Relaxed crystal structures

HoMnB4 (Pbam), relaxed in r2SCAN:
{"group": "Pbam", "cell": {"a": 5.921, "b": 11.463, "c": 3.376}, "sites": [["Ho", "4g", 0.1269, 0.1499, 0], ["Mn", "4g", 0.1308, 0.4131, 0], ["B", "4h", 0.2837, 0.3148, 0.5], ["B", "4h", 0.3626, 0.4678, 0.5], ["B", "4h", 0.387, 0.0465, 0.5], ["B", "4h", 0.4755, 0.1913, 0.5]]}

Nb2MnB2 (P4/mbm), relaxed in PBEsol:
{"group": "P4/mbm", "cell": {"a": 5.799, "c": 3.281}, "sites": [["Mn", "2a", 0, 0, 0], ["Nb", "4h", 0.1798, 0.6798, 0.5], ["B", "4g", 0.3872, 0.8872, 0]]}

NbMoMnB2 (P4/mbm), relaxed in r2SCAN:
{"group": "P4/mbm", "cell": {"a": 5.891, "c": 6.435}, "sites": [["Mn", "4e", 0, 0, 0.2428], ["Mo", "4g", 0.1784, 0.6784, 0], ["Nb", "4h", 0.1784, 0.6784, 0.5], ["B", "8k", 0.3906, 0.8906, 0.2422]]}

Re6MnB3 (P63mc), relaxed in PBEsol:
{"group": "P6_3mc", "cell": {"a": 7.328, "c": 4.909}, "sites": [["Mn", "2b", "1/3", "2/3", 0.81], ["Re", "6c", 0.4564, 0.5436, 0.2523], ["Re", "6c", 0.1237, 0.8763, -0.0399], ["B", "6c", 0.1956, 0.8044, 0.5608]]}

Re6MnB3 (P63mc), relaxed in r2SCAN:
{"group": "P6_3mc", "cell": {"a": 7.419, "c": 4.904}, "sites": [["Mn", "2b", "1/3", "2/3", 0.81], ["Re", "6c", 0.4558, 0.5442, 0.2639], ["Re", "6c", 0.123, 0.877, 0.9644], ["B", "6c", 0.192, 0.808, 0.562]]}

Re3Tc3MnB3 (P63mc), relaxed in r2SCAN:
{"group": "P6_3mc", "cell": {"a": 7.425, "c": 4.852}, "sites": [["Mn", "2b", "1/3", "2/3", 0.81], ["Tc", "6c", 0.4558, 0.5442, 0.271], ["Re", "6c", 0.1236, 0.8764, 0.974], ["B", "6c", 0.1913, 0.8087, 0.5663]]}

Tc3MnRu3B3 (P63mc), relaxed in PBEsol:
{"group": "P6_3mc", "cell": {"a": 7.278, "c": 4.798}, "sites": [["Mn", "2b", "1/3", "2/3", 0.81], ["Tc", "6c", 0.4575, 0.5425, 0.2643], ["Ru", "6c", 0.1231, 0.8769, 0.97], ["B", "6c", 0.193, 0.807, 0.5722]]}

Re2MnB (Cmcm), relaxed in PBEsol:
{"group": "Cmcm", "cell": {"a": 2.817, "b": 9.2, "c": 6.981}, "sites": [["Mn", "4c", 0, 0.4273, 0.25], ["Re", "8f", 0, 0.1316, 0.0599], ["B", "4c", 0, 0.7573, 0.25]]}

Tc2MnB (Cmcm), relaxed in r2SCAN:
{"group": "Cmcm", "cell": {"a": 2.978, "b": 8.947, "c": 7.099}, "sites": [["Mn", "4c", 0, 0.4278, 0.25], ["Tc", "8f", 0, 0.1367, 0.0567], ["B", "4c", 0, 0.7365, 0.25]]}
